Relaxed crystal structures

Zr3Cu4Ge6 (I4/mmm), relaxed in r2SCAN+rVV10:
{"group": "I4/mmm", "cell": {"a": 3.782, "c": 28.864}, "sites": [["Zr", "2a", 0, 0, 0], ["Zr", "4e", 0, 0, 0.3255], ["Cu", "8g", 0, 0.5, 0.091], ["Ge", "4d", 0, 0.5, 0.25], ["Ge", "4e", 0, 0, 0.1462], ["Ge", "4e", 0, 0, 0.4583]]}

LaCuGe2 (Cmcm), relaxed in r2SCAN+rVV10:
{"group": "Cmcm", "cell": {"a": 4.372, "b": 17.172, "c": 4.231}, "sites": [["La", "4c", 0, 0.106, 0.25], ["Cu", "4c", 0, 0.3215, 0.25], ["Ge", "4c", 0, 0.4603, 0.25], ["Ge", "4c", 0, 0.7514, 0.25]]}

Sc3Cu4Ge4 (Immm), relaxed in r2SCAN+rVV10:
{"group": "Immm", "cell": {"a": 3.99, "b": 6.484, "c": 13.248}, "sites": [["Sc", "2a", 0, 0, 0], ["Sc", "4j", 0.5, 0, 0.3727], ["Cu", "8l", 0, 0.3063, 0.328], ["Ge", "4h", 0, 0.1934, 0.5], ["Ge", "4i", 0, 0, 0.2168]]}

CaCu6Ge2 (P4/mmm), relaxed in r2SCAN+rVV10:
{"group": "P4/mmm", "cell": {"a": 4.08, "c": 7.859}, "sites": [["Ca", "1a", 0, 0, 0], ["Cu", "1b", 0, 0, 0.5], ["Cu", "1d", 0.5, 0.5, 0.5], ["Cu", "4i", 0, 0.5, 0.3217], ["Ge", "2h", 0.5, 0.5, 0.159]]}

Y2CuGe (Amm2), relaxed in r2SCAN+rVV10:
{"group": "Amm2", "cell": {"a": 4.113, "b": 4.057, "c": 10.707}, "sites": [["Y", "2a", 0, 0, 0], ["Y", "2b", 0.5, 0, 0.2771], ["Cu", "2a", 0, 0, 0.7113], ["Ge", "2b", 0.5, 0, 0.564]]}

CaCu6Ge2 (I4/mmm), relaxed in r2SCAN+rVV10:
{"group": "I4/mmm", "cell": {"a": 4.068, "c": 15.78}, "sites": [["Ca", "2a", 0, 0, 0], ["Cu", "8g", 0, 0.5, 0.1604], ["Cu", "4e", 0, 0, 0.25], ["Ge", "4e", 0, 0, 0.4214]]}
